Relaxed structures from a DFT study of CH3CH2CH adsorbed on Al-terminated Al3Ti(110)

They can include metastable forms and reference structures, such as a clean host or a free molecule. Learned potentials proposed many of the starting structures, and made any amorphous part.

A slab (Al66C3H6Ti18), relaxed in rev-vdW-DF2 with the first 48 atoms held:
93
Lattice="10.842 0 0 -2.7105 12.9145 0 0 0 25" pbc="T T F"
Al 1.355 2.152 6
Al 4.066 2.152 6
Al 6.776 2.152 6
Al 9.487 2.152 6
Al -1.355 6.457 6
Al 1.355 6.457 6
Al 4.066 6.457 6
Al 6.776 6.457 6
Al -1.355 10.762 6
Al 1.355 10.762 6
Al 4.066 10.762 6
Al 6.776 10.762 6
Al 0 0 7.355
Ti 2.711 0 7.355
Al 5.421 0 7.355
Ti 8.132 0 7.355
Ti 0 4.305 7.355
Al 2.71 4.305 7.355
Ti 5.421 4.305 7.355
Al 8.132 4.305 7.355
Al 0 8.61 7.355
Ti 2.711 8.61 7.355
Al 5.421 8.61 7.355
Ti 8.131 8.61 7.355
Al 1.355 2.152 8.71
Al 4.066 2.152 8.71
Al 6.776 2.152 8.71
Al 9.487 2.152 8.71
Al -1.355 6.457 8.71
Al 1.355 6.457 8.71
Al 4.066 6.457 8.71
Al 6.776 6.457 8.71
Al -1.355 10.762 8.71
Al 1.355 10.762 8.71
Al 4.066 10.762 8.71
Al 6.776 10.762 8.71
Ti 0 0 10.066
Al 2.711 0 10.066
Ti 5.421 0 10.066
Al 8.132 0 10.066
Al 0 4.305 10.066
Ti 2.71 4.305 10.066
Al 5.421 4.305 10.066
Ti 8.132 4.305 10.066
Ti 0 8.61 10.066
Al 2.711 8.61 10.066
Ti 5.421 8.61 10.066
Al 8.131 8.61 10.066
Al 1.356 2.151 11.395
Al 9.485 2.151 11.396
Al 1.362 6.446 11.411
Al 9.48 6.447 11.411
Al 4.072 6.46 11.403
Al 6.77 6.459 11.404
Al -1.355 10.76 11.408
Al 1.356 10.764 11.409
Al 4.066 10.762 11.409
Al 6.774 10.758 11.407
Al 4.075 2.167 11.458
Al 6.767 2.166 11.456
Ti -0.001 4.305 12.768
Ti 2.71 8.61 12.788
Ti 8.132 8.606 12.784
Ti -0.007 12.91 12.775
Ti 5.428 12.91 12.775
Al 2.692 4.302 12.916
Ti 5.421 4.287 12.877
Al 8.149 4.303 12.915
Al 2.711 12.892 12.9
Al -0.001 8.62 12.969
Al 5.422 8.608 12.962
Al 8.131 12.901 12.951
Al 1.314 2.158 14.048
Al 9.526 2.158 14.049
Al 4.047 6.472 14.048
Al 6.794 6.472 14.048
Al 3.942 2.017 14.139
Al 6.898 2.022 14.135
Al -1.35 6.471 14.067
Al 1.351 6.472 14.066
Al -1.357 10.764 14.065
Al 1.351 10.762 14.067
Al 4.071 10.758 14.066
Al 6.777 10.76 14.063
H 5.414 4.069 14.895
C 5.42 2.944 15.104
C 5.426 2.908 16.646
H 4.54 0.928 16.887
H 6.317 0.928 16.879
H 4.544 3.454 17.032
H 6.309 3.456 17.026
C 5.429 1.491 17.215
H 5.434 1.504 18.315

A slab (Al66C3H6Ti18), relaxed in rev-vdW-DF2 with the first 48 atoms held:
93
Lattice="10.842 0 0 -2.7105 12.9145 0 0 0 25" pbc="T T F"
Al 1.355 2.152 6
Al 4.066 2.152 6
Al 6.776 2.152 6
Al 9.487 2.152 6
Al -1.355 6.457 6
Al 1.355 6.457 6
Al 4.066 6.457 6
Al 6.776 6.457 6
Al -1.355 10.762 6
Al 1.355 10.762 6
Al 4.066 10.762 6
Al 6.776 10.762 6
Al 0 0 7.355
Ti 2.711 0 7.355
Al 5.421 0 7.355
Ti 8.132 0 7.355
Ti 0 4.305 7.355
Al 2.71 4.305 7.355
Ti 5.421 4.305 7.355
Al 8.132 4.305 7.355
Al 0 8.61 7.355
Ti 2.711 8.61 7.355
Al 5.421 8.61 7.355
Ti 8.131 8.61 7.355
Al 1.355 2.152 8.71
Al 4.066 2.152 8.71
Al 6.776 2.152 8.71
Al 9.487 2.152 8.71
Al -1.355 6.457 8.71
Al 1.355 6.457 8.71
Al 4.066 6.457 8.71
Al 6.776 6.457 8.71
Al -1.355 10.762 8.71
Al 1.355 10.762 8.71
Al 4.066 10.762 8.71
Al 6.776 10.762 8.71
Ti 0 0 10.066
Al 2.711 0 10.066
Ti 5.421 0 10.066
Al 8.132 0 10.066
Al 0 4.305 10.066
Ti 2.71 4.305 10.066
Al 5.421 4.305 10.066
Ti 8.132 4.305 10.066
Ti 0 8.61 10.066
Al 2.711 8.61 10.066
Ti 5.421 8.61 10.066
Al 8.131 8.61 10.066
Al 1.359 2.151 11.396
Al 9.484 2.15 11.394
Al 1.356 6.453 11.41
Al 4.067 6.462 11.402
Al 6.775 6.461 11.403
Al 9.487 6.452 11.409
Al -1.354 10.756 11.408
Al 1.354 10.76 11.406
Al 4.067 10.761 11.407
Al 6.774 10.756 11.407
Al 4.079 2.163 11.483
Al 6.763 2.162 11.483
Ti 5.421 4.355 12.737
Ti -0.001 4.295 12.777
Ti 2.71 8.614 12.792
Ti 8.132 8.601 12.786
Ti -0.013 12.901 12.761
Ti 5.434 12.899 12.762
Al 2.71 12.896 12.879
Al 8.132 12.886 12.939
Al 2.718 4.275 12.972
Al 8.124 4.274 12.974
Al -0.001 8.603 12.971
Al 5.422 8.602 12.963
Al 1.325 2.128 14.047
Al 9.517 2.129 14.041
Al -1.351 6.45 14.064
Al 6.783 6.449 14.056
Al 1.352 6.454 14.065
Al 4.059 6.452 14.056
Al -1.354 10.759 14.064
Al 1.348 10.771 14.064
Al 4.072 10.771 14.066
Al 6.778 10.758 14.063
Al 3.975 2.059 14.2
Al 6.867 2.055 14.201
C 5.419 2.272 15.556
H 5.425 3.3 15.963
H 5.355 0.207 16.251
C 5.414 1.223 16.685
H 7.564 1.104 17.027
H 4.502 1.336 17.3
C 6.641 1.306 17.595
H 6.734 2.311 18.035
H 6.583 0.578 18.419

A slab (Al66C3H6Ti18), relaxed in rev-vdW-DF2 with the first 48 atoms held:
93
Lattice="10.842 0 0 -2.7105 12.9145 0 0 0 25" pbc="T T F"
Al 1.355 2.152 6
Al 4.066 2.152 6
Al 6.776 2.152 6
Al 9.487 2.152 6
Al -1.355 6.457 6
Al 1.355 6.457 6
Al 4.066 6.457 6
Al 6.776 6.457 6
Al -1.355 10.762 6
Al 1.355 10.762 6
Al 4.066 10.762 6
Al 6.776 10.762 6
Al 0 0 7.355
Ti 2.711 0 7.355
Al 5.421 0 7.355
Ti 8.132 0 7.355
Ti 0 4.305 7.355
Al 2.71 4.305 7.355
Ti 5.421 4.305 7.355
Al 8.132 4.305 7.355
Al 0 8.61 7.355
Ti 2.711 8.61 7.355
Al 5.421 8.61 7.355
Ti 8.131 8.61 7.355
Al 1.355 2.152 8.71
Al 4.066 2.152 8.71
Al 6.776 2.152 8.71
Al 9.487 2.152 8.71
Al -1.355 6.457 8.71
Al 1.355 6.457 8.71
Al 4.066 6.457 8.71
Al 6.776 6.457 8.71
Al -1.355 10.762 8.71
Al 1.355 10.762 8.71
Al 4.066 10.762 8.71
Al 6.776 10.762 8.71
Ti 0 0 10.066
Al 2.711 0 10.066
Ti 5.421 0 10.066
Al 8.132 0 10.066
Al 0 4.305 10.066
Ti 2.71 4.305 10.066
Al 5.421 4.305 10.066
Ti 8.132 4.305 10.066
Ti 0 8.61 10.066
Al 2.711 8.61 10.066
Ti 5.421 8.61 10.066
Al 8.131 8.61 10.066
Al 6.769 2.141 11.411
Al 9.493 2.142 11.411
Al 1.361 2.154 11.404
Al 4.059 2.155 11.402
Al -1.355 6.459 11.409
Al 1.356 6.457 11.409
Al 4.064 6.453 11.407
Al 6.777 6.455 11.408
Al 4.064 10.761 11.394
Al 6.777 10.761 11.396
Al -1.346 10.777 11.452
Al 1.346 10.776 11.463
Ti 8.13 0 12.768
Ti -0.001 4.305 12.788
Ti 5.421 4.3 12.783
Ti 2.719 8.604 12.777
Ti 8.126 8.605 12.776
Al 0.001 8.586 12.901
Ti -0.003 12.897 12.876
Al 2.726 12.908 12.914
Al 8.112 12.912 12.918
Al 2.711 4.302 12.961
Al 8.13 4.313 12.969
Al 5.423 8.595 12.951
Al 1.336 2.167 14.05
Al 4.083 2.166 14.044
Al 4.109 10.766 14.044
Al 6.738 10.768 14.049
Al 6.78 2.164 14.067
Al 9.481 2.166 14.067
Al 1.361 6.452 14.067
Al 4.067 6.454 14.063
Al 6.775 6.458 14.065
Al 9.483 6.455 14.066
Al -1.475 10.637 14.127
Al 1.482 10.619 14.152
H 0.037 12.669 14.9
C 0.003 11.544 15.109
C -0.047 11.515 16.651
H 3.99 0.303 16.971
H -0.133 10.47 16.994
H 2.098 11.641 17.034
H -0.963 12.029 17.002
C 1.171 12.172 17.305
H 1.085 12.175 18.402

A slab (Al66C3H6Ti18), relaxed in rev-vdW-DF2 with the first 48 atoms held:
93
Lattice="10.842 0 0 -2.7105 12.9145 0 0 0 25" pbc="T T F"
Al 1.355 2.152 6
Al 4.066 2.152 6
Al 6.776 2.152 6
Al 9.487 2.152 6
Al -1.355 6.457 6
Al 1.355 6.457 6
Al 4.066 6.457 6
Al 6.776 6.457 6
Al -1.355 10.762 6
Al 1.355 10.762 6
Al 4.066 10.762 6
Al 6.776 10.762 6
Al 0 0 7.355
Ti 2.711 0 7.355
Al 5.421 0 7.355
Ti 8.132 0 7.355
Ti 0 4.305 7.355
Al 2.71 4.305 7.355
Ti 5.421 4.305 7.355
Al 8.132 4.305 7.355
Al 0 8.61 7.355
Ti 2.711 8.61 7.355
Al 5.421 8.61 7.355
Ti 8.131 8.61 7.355
Al 1.355 2.152 8.71
Al 4.066 2.152 8.71
Al 6.776 2.152 8.71
Al 9.487 2.152 8.71
Al -1.355 6.457 8.71
Al 1.355 6.457 8.71
Al 4.066 6.457 8.71
Al 6.776 6.457 8.71
Al -1.355 10.762 8.71
Al 1.355 10.762 8.71
Al 4.066 10.762 8.71
Al 6.776 10.762 8.71
Ti 0 0 10.066
Al 2.711 0 10.066
Ti 5.421 0 10.066
Al 8.132 0 10.066
Al 0 4.305 10.066
Ti 2.71 4.305 10.066
Al 5.421 4.305 10.066
Ti 8.132 4.305 10.066
Ti 0 8.61 10.066
Al 2.711 8.61 10.066
Ti 5.421 8.61 10.066
Al 8.131 8.61 10.066
Al 4.064 2.151 11.396
Al 6.777 2.152 11.395
Al 4.059 6.447 11.411
Al 6.783 6.446 11.411
Al -1.349 6.46 11.403
Al 1.348 6.459 11.404
Al -1.355 10.762 11.409
Al 1.353 10.758 11.407
Al 4.066 10.76 11.408
Al 6.777 10.764 11.409
Al 1.346 2.166 11.457
Al 9.496 2.167 11.457
Ti 5.419 4.305 12.768
Ti 2.71 8.605 12.784
Ti 8.131 8.61 12.788
Ti 0.007 12.91 12.775
Ti 5.413 12.909 12.774
Ti -0.001 4.287 12.877
Al 2.728 4.303 12.915
Al 8.112 4.302 12.916
Al 8.131 12.892 12.9
Al 0 8.607 12.962
Al 5.42 8.62 12.969
Al 2.71 12.901 12.951
Al 4.104 2.158 14.049
Al 6.734 2.158 14.048
Al 1.372 6.472 14.048
Al 9.467 6.472 14.048
Al 1.477 2.022 14.136
Al 9.363 2.018 14.137
Al 4.07 6.471 14.066
Al 6.771 6.472 14.066
Al -1.351 10.758 14.066
Al 1.356 10.76 14.063
Al 4.064 10.764 14.065
Al 6.772 10.762 14.067
H -0.007 4.07 14.895
C -0.002 2.945 15.103
C 0.001 2.907 16.644
H 0.912 0.937 16.882
H 9.976 0.918 16.88
H 9.956 3.445 17.03
H 0.88 3.462 17.026
C 0.017 1.49 17.213
H 0.015 1.503 18.313

A slab (Al66C3H6Ti18), relaxed in rev-vdW-DF2 with the first 48 atoms held:
93
Lattice="10.842 0 0 -2.7105 12.9145 0 0 0 25" pbc="T T F"
Al 1.355 2.152 6
Al 4.066 2.152 6
Al 6.776 2.152 6
Al 9.487 2.152 6
Al -1.355 6.457 6
Al 1.355 6.457 6
Al 4.066 6.457 6
Al 6.776 6.457 6
Al -1.355 10.762 6
Al 1.355 10.762 6
Al 4.066 10.762 6
Al 6.776 10.762 6
Al 0 0 7.355
Ti 2.711 0 7.355
Al 5.421 0 7.355
Ti 8.132 0 7.355
Ti 0 4.305 7.355
Al 2.71 4.305 7.355
Ti 5.421 4.305 7.355
Al 8.132 4.305 7.355
Al 0 8.61 7.355
Ti 2.711 8.61 7.355
Al 5.421 8.61 7.355
Ti 8.131 8.61 7.355
Al 1.355 2.152 8.71
Al 4.066 2.152 8.71
Al 6.776 2.152 8.71
Al 9.487 2.152 8.71
Al -1.355 6.457 8.71
Al 1.355 6.457 8.71
Al 4.066 6.457 8.71
Al 6.776 6.457 8.71
Al -1.355 10.762 8.71
Al 1.355 10.762 8.71
Al 4.066 10.762 8.71
Al 6.776 10.762 8.71
Ti 0 0 10.066
Al 2.711 0 10.066
Ti 5.421 0 10.066
Al 8.132 0 10.066
Al 0 4.305 10.066
Ti 2.71 4.305 10.066
Al 5.421 4.305 10.066
Ti 8.132 4.305 10.066
Ti 0 8.61 10.066
Al 2.711 8.61 10.066
Ti 5.421 8.61 10.066
Al 8.131 8.61 10.066
Al 6.775 2.153 11.395
Al 9.488 2.154 11.396
Al -1.353 6.46 11.407
Al 1.355 6.457 11.409
Al 4.065 6.455 11.409
Al 6.776 6.459 11.408
Al -1.348 10.76 11.404
Al 1.349 10.759 11.403
Al 4.059 10.773 11.411
Al 6.783 10.773 11.411
Al 1.364 2.139 11.458
Al 4.056 2.138 11.457
Ti 8.133 -0.001 12.768
Ti -0.007 4.309 12.775
Ti 5.428 4.309 12.775
Ti 2.711 8.609 12.788
Ti 8.132 8.614 12.784
Ti 2.712 0.018 12.876
Al 5.44 0.002 12.915
Al 10.825 0.002 12.914
Al 2.711 4.326 12.901
Al 8.132 4.318 12.951
Al 0 8.611 12.962
Al 5.422 8.599 12.969
Al 6.818 2.146 14.048
Al 9.448 2.146 14.048
Al -1.372 10.747 14.048
Al 1.375 10.746 14.048
Al 1.233 2.283 14.138
Al 4.189 2.283 14.136
Al -1.356 6.459 14.063
Al 1.351 6.461 14.066
Al 4.07 6.457 14.067
Al 6.778 6.455 14.065
Al 4.071 10.746 14.067
Al 6.772 10.748 14.066
H 2.709 0.229 14.889
C 2.712 1.354 15.101
C 2.713 1.382 16.643
H 1.822 3.358 16.893
H 3.599 3.362 16.891
H 1.832 0.831 17.023
H 3.597 0.834 17.022
C 2.712 2.795 17.221
H 2.713 2.775 18.32
